Relaxed surfaces of Sr2Fe2O5 (Ima2)

Miller indices refer to the conventional cell with roughly a = 15.6 Å, b = 5.7 Å, c = 5.5 Å. A slab's termination, or an adsorbate's site, needn't be the most stable one. Unless it was free, the lattice is the bulk crystal's, which may come from another functional.

A (110) slab with O2H added as an adsorbate (32 Fe, 1 H, 82 O and 32 Sr atoms, net moment 1 μB), relaxed in r2SCAN with the first 38 atoms held:
147
Lattice="11.0534 0 0 0 16.47 0 0 0 26.0663" pbc="T T F"
O 8.714 5.925 6.776
O 0.542 14.141 6.792
O 2.825 5.906 6.881
O 5.52 14.149 6.885
Sr 0.37 6.832 7.022
Fe 8.269 7.682 6.99
Fe 0.05 15.892 6.987
Sr 3.116 15.009 7.067
Sr 7.781 15.067 7.119
Sr 5.061 6.791 7.169
O 9.651 0.268 7.715
O 6.851 8.538 7.815
O 9.66 8.596 7.791
O 1.402 0.359 7.88
O 4.027 0.51 8.047
O 6.835 0.49 7.977
O 1.389 8.681 7.964
Fe 8.11 4.743 8.106
O 4.212 8.781 8.062
Fe 10.864 12.993 8.107
O 8.402 2.933 8.231
Fe 2.513 4.675 8.166
Fe 5.301 12.891 8.163
O 2.736 2.867 8.316
O 5.699 11.109 8.294
O 11.034 11.173 8.255
Sr 5.515 2.491 8.437
O 6.23 4.971 8.446
Sr 2.681 10.703 8.424
O 8.984 13.23 8.428
Sr 11.002 2.513 8.451
O 0.658 4.895 8.504
Sr 8.325 10.78 8.455
O 3.451 13.094 8.537
Fe 8.256 1.127 9.011
Fe 0.012 9.332 9.027
Fe 2.751 1.108 9.088
Fe 5.527 9.367 9.086
O 3.495 5.363 9.634
O 6.272 13.622 9.612
O 8.977 5.353 9.656
O 0.673 13.585 9.672
Sr 2.703 7.702 9.881
Sr 5.487 15.938 9.91
Sr 10.98 15.888 10.043
Fe 5.327 5.423 10.053
Fe 10.806 5.438 10.069
Sr 8.234 7.64 10.054
Fe 2.51 13.652 10.062
Fe 8.093 13.675 10.052
O 1.403 1.508 10.343
O 0.128 7.208 10.287
O 5.681 7.178 10.333
O 2.917 15.409 10.312
O 8.444 15.434 10.349
O 4.083 1.61 10.446
O 9.691 1.577 10.404
O 4.209 9.81 10.407
O 6.866 9.777 10.359
O 9.628 9.756 10.391
O 6.909 1.602 10.469
O 1.365 9.866 10.469
O 0.076 3.997 11.212
O 5.603 3.99 11.184
Sr 5.52 11.858 11.227
O 2.841 12.208 11.181
O 8.333 12.209 11.166
Sr 2.728 3.638 11.286
Sr 8.288 3.618 11.253
Sr 11 11.836 11.254
Fe 5.516 2.023 11.764
Fe 11.042 2.034 11.799
Fe 2.72 10.247 11.79
Fe 8.318 10.23 11.794
Sr 2.75 0.42 12.318
Sr 8.266 0.399 12.349
Sr 5.495 8.641 12.325
Sr 11.027 8.643 12.317
O 5.585 0.088 12.425
O 2.828 8.291 12.353
O 0.057 0.06 12.46
O 8.277 8.304 12.483
O 1.4 2.416 13.112
O 9.603 2.422 13.149
O 8.566 5.252 13.055
O 9.663 10.664 13.109
O 0.194 13.431 13.117
O 5.724 13.415 13.082
O 4.171 2.477 13.175
O 6.961 2.545 13.244
O 2.966 5.157 13.245
O 1.383 10.695 13.187
O 4.166 10.729 13.235
O 6.796 10.677 13.153
Sr 5.464 4.65 13.535
Fe 2.516 6.892 13.532
Sr 2.662 12.884 13.483
Fe 5.271 15.09 13.539
Sr 8.22 12.852 13.618
Fe 10.891 15.118 13.646
Sr 11.041 4.602 13.669
Fe 8.051 6.862 13.677
O 3.426 15.148 13.925
O 0.682 6.933 13.957
O 6.178 6.938 14.029
O 9.066 15.168 14.14
Fe 8.308 2.945 14.493
Fe 5.5 11.151 14.485
Fe 2.802 2.85 14.562
Fe 11.035 11.131 14.572
Sr 5.528 1.497 15.051
Sr 0.065 1.571 15.125
Sr 8.261 9.823 15.125
O 6.183 15.56 15.135
O 3.321 7.424 15.17
Sr 2.726 9.844 15.161
O 2.889 1.079 15.326
O 8.146 1.22 15.35
O 8.962 7.33 15.284
O 0.728 15.531 15.313
O 7.101 4.072 15.425
O 0.094 9.398 15.36
O 5.458 9.383 15.369
O 9.644 3.523 15.483
O 1.444 3.625 15.524
Fe 5.177 7.576 15.484
Fe 10.846 7.58 15.52
O 6.787 11.843 15.464
O 9.588 11.889 15.465
Fe 2.618 15.73 15.538
O 4.186 12.016 15.569
Fe 8.015 15.858 15.563
O 4.337 3.693 15.843
O 1.337 12.095 15.751
Fe 2.807 12.947 16.414
Sr 2.459 5.477 16.505
Sr 10.444 13.715 16.522
Fe 5.779 4.516 16.651
Sr 5.908 13.705 16.667
O 5.33 6.308 16.832
O 0.207 6.391 16.823
O 3.389 14.621 16.845
Sr 8.973 5.345 16.872
O 8.24 14.693 16.928
O 6.911 4.484 18.24
H 6.415 6.327 18.184
O 7.143 5.872 18.682

A (110) slab with OH added as an adsorbate (32 Fe, 1 H, 81 O and 32 Sr atoms, net moment 1 μB), relaxed in r2SCAN with the first 38 atoms held:
146
Lattice="11.0534 0 0 0 16.47 0 0 0 26.0663" pbc="T T F"
O 8.714 5.925 6.776
O 0.542 14.141 6.792
O 2.825 5.906 6.881
O 5.52 14.149 6.885
Sr 0.37 6.832 7.022
Fe 8.269 7.682 6.99
Fe 0.05 15.892 6.987
Sr 3.116 15.009 7.067
Sr 7.781 15.067 7.119
Sr 5.061 6.791 7.169
O 9.651 0.268 7.715
O 6.851 8.538 7.815
O 9.66 8.596 7.791
O 1.402 0.359 7.88
O 4.027 0.51 8.047
O 6.835 0.49 7.977
O 1.389 8.681 7.964
Fe 8.11 4.743 8.106
O 4.212 8.781 8.062
Fe 10.864 12.993 8.107
O 8.402 2.933 8.231
Fe 2.513 4.675 8.166
Fe 5.301 12.891 8.163
O 2.736 2.867 8.316
O 5.699 11.109 8.294
O 11.034 11.173 8.255
Sr 5.515 2.491 8.437
O 6.23 4.971 8.446
Sr 2.681 10.703 8.424
O 8.984 13.23 8.428
Sr 11.002 2.513 8.451
O 0.658 4.895 8.504
Sr 8.325 10.78 8.455
O 3.451 13.094 8.537
Fe 8.256 1.127 9.011
Fe 0.012 9.332 9.027
Fe 2.751 1.108 9.088
Fe 5.527 9.367 9.086
O 3.498 5.369 9.623
O 6.264 13.611 9.628
O 8.963 5.362 9.665
O 0.687 13.577 9.66
Sr 2.711 7.701 9.919
Sr 5.485 15.937 9.888
Fe 5.325 5.426 10.049
Sr 8.222 7.654 10.013
Fe 10.797 5.436 10.063
Fe 2.517 13.651 10.069
Fe 8.091 13.672 10.054
Sr 10.978 15.874 10.058
O 1.391 1.503 10.334
O 0.144 7.197 10.323
O 5.67 7.188 10.325
O 2.911 15.41 10.297
O 8.437 15.433 10.329
O 4.074 1.602 10.439
O 9.684 1.574 10.401
O 4.203 9.814 10.428
O 6.863 9.797 10.359
O 9.641 9.766 10.381
O 6.904 1.601 10.462
O 1.372 9.847 10.47
Sr 8.27 3.607 11.248
O 0.047 3.994 11.198
O 5.601 3.973 11.155
Sr 11.01 11.841 11.247
O 2.862 12.213 11.198
O 8.323 12.216 11.19
Sr 2.717 3.624 11.254
Sr 5.528 11.878 11.279
Fe 5.51 1.992 11.778
Fe 11.03 2.025 11.8
Fe 8.332 10.237 11.783
Fe 2.722 10.271 11.783
Sr 2.731 0.429 12.296
Sr 8.26 0.394 12.339
Sr 0 8.622 12.341
Sr 5.498 8.661 12.33
O 5.586 0.055 12.372
O 8.285 8.305 12.397
O 0.026 0.088 12.478
O 2.853 8.326 12.467
O 0.257 13.502 12.986
O 1.388 2.427 13.091
O 9.579 2.449 13.148
O 2.992 5.198 13.096
O 8.482 5.204 13.133
O 9.673 10.651 13.113
O 4.156 2.454 13.182
O 6.935 2.511 13.247
O 1.383 10.687 13.152
O 6.805 10.677 13.19
O 5.669 13.401 13.222
O 4.174 10.758 13.289
Sr 5.44 4.646 13.476
Sr 2.696 12.9 13.521
Sr 10.999 4.608 13.632
Fe 2.604 6.874 13.611
Fe 8.032 6.892 13.58
Fe 5.26 15.13 13.557
Fe 10.868 15.112 13.647
Sr 8.218 12.844 13.658
O 3.406 15.194 13.897
O 6.183 6.926 13.954
O 0.775 6.911 14.089
O 9.025 15.15 14.065
Fe 8.277 2.926 14.501
Fe 0.006 11.138 14.545
Fe 5.499 11.108 14.548
Fe 2.761 2.846 14.576
Sr 5.529 1.592 15.143
Sr 11.029 1.57 15.112
O 8.971 7.428 15.144
Sr 2.756 9.731 15.086
O 6.169 15.646 15.144
Sr 8.275 9.862 15.154
O 8.269 1.183 15.338
O 3.46 7.27 15.3
O 5.52 9.327 15.343
O 0.695 15.521 15.316
O 2.87 1.099 15.38
O 0.155 9.422 15.385
O 1.315 3.609 15.471
O 9.568 3.611 15.472
Fe 5.342 7.499 15.545
Fe 10.824 7.623 15.547
O 6.779 11.827 15.515
O 9.643 11.901 15.469
O 1.372 12.196 15.516
Fe 2.577 15.751 15.497
Fe 8.036 15.832 15.535
O 6.964 3.795 15.585
O 4.116 3.827 15.752
O 4.128 11.862 15.792
Fe 5.569 4.709 16.417
Sr 2.169 5.444 16.514
Sr 8.67 5.505 16.619
Sr 5.868 13.725 16.592
Fe 2.705 12.756 16.662
Sr 10.545 13.638 16.698
O 3.34 14.504 16.659
O 6.123 6.395 16.852
O 11.019 6.417 16.887
O 8.247 14.651 16.884
O 1.524 12.781 18.195
H 1.879 13.251 18.953

A (110) slab with OH added as an adsorbate (32 Fe, 1 H, 81 O and 32 Sr atoms, net moment 0.9 μB), relaxed in r2SCAN with the first 38 atoms held:
146
Lattice="11.0534 0 0 0 16.47 0 0 0 26.0663" pbc="T T F"
O 8.714 5.925 6.776
O 0.542 14.141 6.792
O 2.825 5.906 6.881
O 5.52 14.149 6.885
Sr 0.37 6.832 7.022
Fe 8.269 7.682 6.99
Fe 0.05 15.892 6.987
Sr 3.116 15.009 7.067
Sr 7.781 15.067 7.119
Sr 5.061 6.791 7.169
O 9.651 0.268 7.715
O 6.851 8.538 7.815
O 9.66 8.596 7.791
O 1.402 0.359 7.88
O 4.027 0.51 8.047
O 6.835 0.49 7.977
O 1.389 8.681 7.964
Fe 8.11 4.743 8.106
O 4.212 8.781 8.062
Fe 10.864 12.993 8.107
O 8.402 2.933 8.231
Fe 2.513 4.675 8.166
Fe 5.301 12.891 8.163
O 2.736 2.867 8.316
O 5.699 11.109 8.294
O 11.034 11.173 8.255
Sr 5.515 2.491 8.437
O 6.23 4.971 8.446
Sr 2.681 10.703 8.424
O 8.984 13.23 8.428
Sr 11.002 2.513 8.451
O 0.658 4.895 8.504
Sr 8.325 10.78 8.455
O 3.451 13.094 8.537
Fe 8.256 1.127 9.011
Fe 0.012 9.332 9.027
Fe 2.751 1.108 9.088
Fe 5.527 9.367 9.086
O 3.497 5.37 9.623
O 6.265 13.606 9.63
O 8.961 5.361 9.665
O 0.684 13.588 9.654
Sr 2.704 7.702 9.922
Sr 5.486 15.935 9.893
Fe 5.325 5.432 10.049
Sr 8.238 7.661 10.016
Fe 10.796 5.435 10.061
Fe 2.512 13.657 10.066
Fe 8.093 13.675 10.053
Sr 10.973 15.879 10.058
O 1.389 1.505 10.333
O 0.145 7.194 10.313
O 5.666 7.198 10.322
O 6.875 9.787 10.344
O 2.91 15.417 10.293
O 8.43 15.441 10.322
O 4.072 1.604 10.439
O 9.681 1.577 10.399
O 4.2 9.818 10.438
O 9.643 9.772 10.391
O 6.901 1.602 10.463
O 1.382 9.855 10.497
Sr 8.265 3.608 11.25
O 0.045 3.996 11.2
O 5.598 3.98 11.157
Sr 11.015 11.84 11.228
O 2.832 12.22 11.199
O 8.351 12.225 11.185
Sr 2.714 3.625 11.255
Sr 5.527 11.87 11.287
Fe 5.506 1.994 11.779
Fe 11.025 2.028 11.8
Fe 8.296 10.242 11.791
Fe 2.778 10.269 11.788
Sr 2.726 0.43 12.295
Sr 8.255 0.395 12.343
Sr 0.001 8.622 12.327
Sr 5.5 8.66 12.341
O 5.579 0.063 12.382
O 8.351 8.286 12.399
O 0.015 0.086 12.474
O 2.828 8.319 12.467
O 0.265 13.502 12.983
O 1.381 2.425 13.092
O 9.575 2.447 13.147
O 2.976 5.193 13.106
O 6.895 10.626 13.089
O 4.148 2.454 13.182
O 6.928 2.512 13.244
O 8.479 5.186 13.153
O 1.32 10.703 13.222
O 4.11 10.74 13.247
O 9.746 10.693 13.159
O 5.636 13.409 13.189
Sr 5.432 4.642 13.481
Sr 2.713 12.894 13.52
Sr 10.995 4.608 13.634
Fe 2.593 6.873 13.616
Fe 8.041 6.883 13.579
Sr 8.155 12.846 13.647
Fe 5.247 15.132 13.56
Fe 10.856 15.108 13.635
O 6.19 6.919 13.948
O 3.392 15.195 13.9
O 0.766 6.919 14.101
O 9.014 15.132 14.068
Fe 8.27 2.927 14.498
Fe 11.051 11.163 14.471
Fe 2.752 2.847 14.577
Fe 5.473 11.065 14.63
Sr 5.521 1.58 15.136
Sr 11.018 1.571 15.112
Sr 2.726 9.723 15.106
Sr 8.251 9.861 15.14
O 8.961 7.427 15.153
O 6.154 15.625 15.154
O 8.256 1.174 15.324
O 3.459 7.267 15.301
O 0.67 15.527 15.313
O 2.854 1.098 15.38
O 5.552 9.298 15.356
O 0.122 9.445 15.372
O 9.734 11.854 15.414
O 1.305 3.612 15.472
O 9.559 3.606 15.476
Fe 5.345 7.476 15.548
Fe 10.809 7.64 15.548
O 6.857 11.892 15.529
O 1.286 12.173 15.468
Fe 2.554 15.752 15.494
Fe 8.018 15.823 15.534
O 6.956 3.781 15.588
O 4.105 3.819 15.757
O 4.028 11.819 15.937
Fe 5.562 4.69 16.424
Sr 2.161 5.447 16.513
Sr 8.662 5.501 16.622
Sr 5.858 13.68 16.613
Fe 2.603 12.756 16.661
Sr 10.515 13.687 16.675
O 3.269 14.488 16.655
O 6.124 6.372 16.857
O 11.015 6.443 16.89
O 8.259 14.664 16.897
O 1.391 12.794 18.174
H 1.745 13.232 18.951

A (110) slab (32 Fe, 80 O and 32 Sr atoms), relaxed in r2SCAN with the first 38 atoms held:
144
Lattice="11.0534 0 0 0 16.47 0 0 0 26.0663" pbc="T T F"
O 8.714 5.925 6.776
O 0.542 14.141 6.792
O 2.825 5.906 6.881
O 5.52 14.149 6.885
Sr 0.37 6.832 7.022
Fe 8.269 7.682 6.99
Fe 0.05 15.892 6.987
Sr 3.116 15.009 7.067
Sr 7.781 15.067 7.119
Sr 5.061 6.791 7.169
O 9.651 0.268 7.715
O 6.851 8.538 7.815
O 9.66 8.596 7.791
O 1.402 0.359 7.88
O 4.027 0.51 8.047
O 6.835 0.49 7.977
O 1.389 8.681 7.964
Fe 8.11 4.743 8.106
O 4.212 8.781 8.062
Fe 10.864 12.993 8.107
O 8.402 2.933 8.231
Fe 2.513 4.675 8.166
Fe 5.301 12.891 8.163
O 2.736 2.867 8.316
O 5.699 11.109 8.294
O 11.034 11.173 8.255
Sr 5.515 2.491 8.437
O 6.23 4.971 8.446
Sr 2.681 10.703 8.424
O 8.984 13.23 8.428
Sr 11.002 2.513 8.451
O 0.658 4.895 8.504
Sr 8.325 10.78 8.455
O 3.451 13.094 8.537
Fe 8.256 1.127 9.011
Fe 0.012 9.332 9.027
Fe 2.751 1.108 9.088
Fe 5.527 9.367 9.086
O 3.496 5.368 9.623
O 6.274 13.609 9.619
O 8.962 5.359 9.666
O 0.671 13.591 9.665
Sr 2.7 7.698 9.92
Sr 5.484 15.933 9.905
Fe 5.324 5.43 10.049
Sr 8.24 7.659 10.016
Sr 10.97 15.887 10.041
Fe 10.796 5.432 10.062
Fe 2.505 13.656 10.06
Fe 8.099 13.671 10.053
O 1.391 1.503 10.336
O 0.145 7.188 10.323
O 5.668 7.192 10.325
O 6.876 9.782 10.337
O 2.913 15.408 10.316
O 4.07 1.6 10.442
O 9.678 1.577 10.401
O 4.2 9.811 10.423
O 9.647 9.767 10.394
O 8.441 15.43 10.355
O 6.902 1.592 10.47
O 1.376 9.854 10.507
Sr 8.261 3.604 11.246
O 0.044 3.991 11.201
O 5.596 3.976 11.154
Sr 11.024 11.837 11.246
O 2.813 12.212 11.183
O 8.369 12.213 11.17
Sr 2.715 3.625 11.26
Sr 5.529 11.861 11.257
Fe 5.504 1.998 11.782
Fe 11.027 2.031 11.796
Fe 8.31 10.237 11.792
Fe 2.785 10.256 11.79
Sr 2.733 0.424 12.318
Sr 0.01 8.622 12.341
Sr 5.502 8.665 12.335
O 5.567 0.075 12.4
Sr 8.256 0.392 12.359
O 8.347 8.282 12.403
O 0.011 0.071 12.455
O 2.815 8.317 12.456
O 1.376 2.415 13.097
O 9.572 2.442 13.149
O 2.975 5.208 13.104
O 6.9 10.638 13.074
O 5.672 13.435 13.112
O 0.243 13.458 13.088
O 4.143 2.466 13.182
O 6.924 2.52 13.242
O 8.461 5.177 13.154
O 4.12 10.728 13.193
O 9.756 10.679 13.164
O 1.335 10.72 13.268
Sr 5.427 4.656 13.477
Sr 2.715 12.886 13.494
Sr 10.99 4.611 13.631
Fe 2.59 6.886 13.624
Fe 8.032 6.879 13.582
Sr 8.153 12.852 13.61
Fe 5.248 15.127 13.564
Fe 10.879 15.119 13.632
O 6.181 6.935 13.954
O 3.403 15.178 13.953
O 0.763 6.91 14.112
O 9.056 15.119 14.157
Fe 8.26 2.947 14.493
Fe 11.046 11.16 14.506
Fe 2.753 2.852 14.584
Fe 5.493 11.105 14.592
Sr 5.513 1.587 15.136
Sr 11.014 1.589 15.118
Sr 2.745 9.774 15.136
Sr 8.24 9.858 15.131
O 8.949 7.414 15.158
O 6.149 15.617 15.161
O 8.236 1.19 15.325
O 3.45 7.294 15.308
O 0.687 15.563 15.309
O 2.872 1.109 15.389
O 5.53 9.335 15.358
O 0.093 9.428 15.379
O 9.69 11.852 15.405
O 1.301 3.619 15.47
O 9.551 3.62 15.473
Fe 5.336 7.506 15.549
O 6.883 11.921 15.513
O 6.947 3.798 15.584
Fe 10.796 7.629 15.554
Fe 2.576 15.759 15.555
Fe 7.992 15.85 15.562
O 4.082 11.957 15.715
O 1.234 12.074 15.659
O 4.098 3.837 15.753
Fe 5.554 4.71 16.418
Fe 2.68 12.92 16.424
Sr 2.151 5.461 16.508
Sr 10.406 13.779 16.482
Sr 8.652 5.505 16.637
Sr 5.86 13.684 16.647
O 6.111 6.393 16.856
O 11.002 6.441 16.906
O 3.257 14.594 16.856
O 8.234 14.715 16.949

A (110) slab with O added as an adsorbate (32 Fe, 81 O and 32 Sr atoms, net moment 0.4 μB), relaxed in r2SCAN with the first 38 atoms held:
145
Lattice="11.0534 0 0 0 16.47 0 0 0 26.0663" pbc="T T F"
O 8.714 5.925 6.776
O 0.542 14.141 6.792
O 2.825 5.906 6.881
O 5.52 14.149 6.885
Sr 0.37 6.832 7.022
Fe 8.269 7.682 6.99
Fe 0.05 15.892 6.987
Sr 3.116 15.009 7.067
Sr 7.781 15.067 7.119
Sr 5.061 6.791 7.169
O 9.651 0.268 7.715
O 6.851 8.538 7.815
O 9.66 8.596 7.791
O 1.402 0.359 7.88
O 4.027 0.51 8.047
O 6.835 0.49 7.977
O 1.389 8.681 7.964
Fe 8.11 4.743 8.106
O 4.212 8.781 8.062
Fe 10.864 12.993 8.107
O 8.402 2.933 8.231
Fe 2.513 4.675 8.166
Fe 5.301 12.891 8.163
O 2.736 2.867 8.316
O 5.699 11.109 8.294
O 11.034 11.173 8.255
Sr 5.515 2.491 8.437
O 6.23 4.971 8.446
Sr 2.681 10.703 8.424
O 8.984 13.23 8.428
Sr 11.002 2.513 8.451
O 0.658 4.895 8.504
Sr 8.325 10.78 8.455
O 3.451 13.094 8.537
Fe 8.256 1.127 9.011
Fe 0.012 9.332 9.027
Fe 2.751 1.108 9.088
Fe 5.527 9.367 9.086
O 3.497 5.367 9.621
O 6.267 13.61 9.626
O 8.961 5.361 9.661
O 0.679 13.586 9.655
Sr 2.715 7.706 9.92
Sr 5.485 15.935 9.892
Sr 8.231 7.66 10.024
Fe 5.324 5.425 10.051
Fe 10.796 5.436 10.061
Fe 2.511 13.655 10.065
Fe 8.094 13.676 10.056
Sr 10.978 15.878 10.07
O 1.391 1.507 10.326
O 0.137 7.199 10.295
O 5.671 7.186 10.321
O 6.871 9.783 10.331
O 2.899 15.421 10.278
O 8.433 15.447 10.309
O 4.074 1.602 10.437
O 9.685 1.577 10.395
O 4.212 9.813 10.416
O 9.644 9.765 10.366
O 6.904 1.603 10.458
O 1.376 9.847 10.464
O 0.046 4.001 11.203
O 5.599 3.974 11.157
Sr 11.012 11.835 11.24
O 2.84 12.218 11.187
O 8.348 12.227 11.185
Sr 2.718 3.628 11.263
Sr 8.268 3.608 11.255
Sr 5.53 11.865 11.273
Fe 5.51 1.988 11.785
Fe 11.026 2.027 11.808
Fe 8.317 10.238 11.817
Fe 2.739 10.271 11.813
Sr 2.73 0.43 12.295
Sr 8.258 0.392 12.342
Sr 0.001 8.617 12.324
Sr 5.492 8.662 12.328
O 5.587 0.049 12.374
O 2.841 8.308 12.438
O 8.324 8.279 12.386
O 0.028 0.079 12.469
O 0.252 13.48 13.009
O 1.386 2.424 13.091
O 9.581 2.444 13.145
O 2.986 5.202 13.11
O 6.871 10.642 13.109
O 9.7 10.649 13.129
O 4.154 2.453 13.18
O 6.932 2.508 13.243
O 8.466 5.19 13.157
O 1.361 10.681 13.168
O 4.131 10.746 13.243
O 5.631 13.38 13.212
Sr 5.44 4.648 13.48
Sr 2.727 12.896 13.519
Sr 10.996 4.606 13.641
Fe 2.595 6.885 13.614
Fe 8.03 6.89 13.585
Fe 5.257 15.116 13.561
Fe 10.868 15.103 13.641
Sr 8.205 12.848 13.668
O 3.401 15.201 13.884
O 6.178 6.935 13.953
O 0.761 6.915 14.077
O 9.025 15.15 14.056
Fe 8.272 2.923 14.502
Fe 0.003 11.129 14.513
Fe 2.762 2.844 14.58
Fe 5.499 11.107 14.561
Sr 5.528 1.575 15.143
Sr 11.025 1.565 15.123
Sr 2.753 9.777 15.139
O 6.168 15.622 15.145
O 8.96 7.435 15.151
Sr 8.261 9.88 15.179
O 8.258 1.18 15.326
O 3.448 7.287 15.303
O 5.511 9.343 15.346
O 0.705 15.525 15.301
O 2.873 1.094 15.376
O 0.144 9.429 15.383
O 1.314 3.604 15.473
O 9.562 3.603 15.475
Fe 5.331 7.512 15.542
Fe 10.815 7.628 15.538
O 6.834 11.875 15.523
O 9.692 11.885 15.453
O 1.402 12.153 15.488
Fe 2.58 15.744 15.495
Fe 8.031 15.824 15.533
O 6.957 3.788 15.589
O 4.111 3.823 15.753
O 4.038 11.923 15.898
Fe 5.564 4.702 16.418
Sr 2.167 5.446 16.514
Sr 8.666 5.504 16.62
Sr 5.87 13.693 16.644
O 3.392 14.494 16.624
Fe 2.623 12.837 16.655
Sr 10.563 13.663 16.713
O 6.106 6.392 16.842
O 11.015 6.415 16.869
O 8.272 14.674 16.893
O 1.584 13.014 17.961

A (110) slab with O2H added as an adsorbate (32 Fe, 1 H, 82 O and 32 Sr atoms, net moment 1 μB), relaxed in r2SCAN with the first 38 atoms held:
147
Lattice="11.0534 0 0 0 16.47 0 0 0 26.0663" pbc="T T F"
O 8.714 5.925 6.776
O 0.542 14.141 6.792
O 2.825 5.906 6.881
O 5.52 14.149 6.885
Sr 0.37 6.832 7.022
Fe 8.269 7.682 6.99
Fe 0.05 15.892 6.987
Sr 3.116 15.009 7.067
Sr 7.781 15.067 7.119
Sr 5.061 6.791 7.169
O 9.651 0.268 7.715
O 6.851 8.538 7.815
O 9.66 8.596 7.791
O 1.402 0.359 7.88
O 4.027 0.51 8.047
O 6.835 0.49 7.977
O 1.389 8.681 7.964
Fe 8.11 4.743 8.106
O 4.212 8.781 8.062
Fe 10.864 12.993 8.107
O 8.402 2.933 8.231
Fe 2.513 4.675 8.166
Fe 5.301 12.891 8.163
O 2.736 2.867 8.316
O 5.699 11.109 8.294
O 11.034 11.173 8.255
Sr 5.515 2.491 8.437
O 6.23 4.971 8.446
Sr 2.681 10.703 8.424
O 8.984 13.23 8.428
Sr 11.002 2.513 8.451
O 0.658 4.895 8.504
Sr 8.325 10.78 8.455
O 3.451 13.094 8.537
Fe 8.256 1.127 9.011
Fe 0.012 9.332 9.027
Fe 2.751 1.108 9.088
Fe 5.527 9.367 9.086
O 3.498 5.368 9.624
O 6.26 13.608 9.634
O 8.965 5.362 9.665
O 0.684 13.575 9.667
Sr 2.712 7.701 9.919
Sr 5.485 15.937 9.877
Sr 8.225 7.655 10.012
Sr 10.98 15.879 10.044
Fe 5.326 5.422 10.051
Fe 10.799 5.435 10.065
Fe 2.516 13.65 10.068
Fe 8.091 13.673 10.052
O 1.393 1.502 10.332
O 0.15 7.193 10.336
O 5.669 7.185 10.328
O 2.907 15.411 10.29
O 8.432 15.439 10.313
O 4.074 1.597 10.442
O 9.681 1.571 10.403
O 4.207 9.82 10.43
O 6.862 9.797 10.356
O 9.642 9.768 10.386
O 6.901 1.597 10.465
O 1.378 9.852 10.478
Sr 8.271 3.605 11.247
O 0.046 3.988 11.198
O 5.599 3.965 11.154
O 2.867 12.22 11.206
O 8.329 12.223 11.191
Sr 2.718 3.62 11.253
Sr 11.006 11.837 11.252
Sr 5.53 11.88 11.278
Fe 5.509 1.981 11.782
Fe 11.029 2.019 11.802
Fe 8.33 10.236 11.792
Fe 2.724 10.273 11.788
Sr 2.729 0.423 12.292
Sr 8.26 0.388 12.328
Sr 5.498 8.653 12.333
O 5.585 0.027 12.363
O 8.281 8.304 12.399
Sr 0.002 8.624 12.352
O 0.035 0.068 12.47
O 2.856 8.322 12.467
O 0.222 13.467 13.037
O 1.387 2.419 13.091
O 2.995 5.192 13.101
O 8.487 5.202 13.122
O 9.679 10.648 13.117
O 4.159 2.44 13.183
O 9.579 2.435 13.151
O 1.39 10.691 13.165
O 6.817 10.681 13.169
O 6.934 2.494 13.252
O 4.179 10.758 13.286
O 5.635 13.361 13.294
Sr 5.441 4.637 13.474
Sr 2.697 12.895 13.534
Sr 10.995 4.604 13.626
Fe 2.609 6.871 13.612
Fe 8.032 6.885 13.577
Fe 5.256 15.116 13.56
Sr 8.25 12.843 13.662
Fe 10.862 15.106 13.652
O 3.401 15.193 13.897
O 6.185 6.913 13.951
O 0.782 6.901 14.096
O 9.014 15.16 14.052
Fe 8.276 2.911 14.504
Fe 5.519 11.124 14.524
Fe 2.759 2.845 14.572
Fe 0.016 11.144 14.558
Sr 11.034 1.567 15.118
O 8.977 7.417 15.14
Sr 2.778 9.729 15.097
O 6.165 15.65 15.14
Sr 5.519 1.591 15.153
Sr 8.286 9.851 15.152
O 3.465 7.266 15.302
O 5.524 9.323 15.317
O 0.689 15.519 15.319
O 2.861 1.097 15.382
O 8.271 1.183 15.355
O 0.156 9.415 15.376
O 1.312 3.608 15.466
O 9.565 3.605 15.467
Fe 5.348 7.499 15.54
Fe 10.829 7.617 15.55
O 6.798 11.808 15.513
O 9.644 11.896 15.471
Fe 2.568 15.751 15.495
Fe 8.031 15.831 15.53
O 6.964 3.791 15.58
O 1.38 12.179 15.551
O 4.116 3.822 15.752
O 4.147 11.855 15.797
Fe 5.57 4.704 16.416
Sr 2.167 5.443 16.509
Sr 8.671 5.499 16.62
Sr 5.871 13.71 16.573
O 3.341 14.505 16.649
Fe 2.736 12.765 16.655
Sr 10.538 13.623 16.727
O 6.123 6.39 16.849
O 11.018 6.417 16.896
O 8.244 14.638 16.869
O 1.666 12.973 18.272
O 0.649 11.922 18.454
H 0.644 11.864 19.417
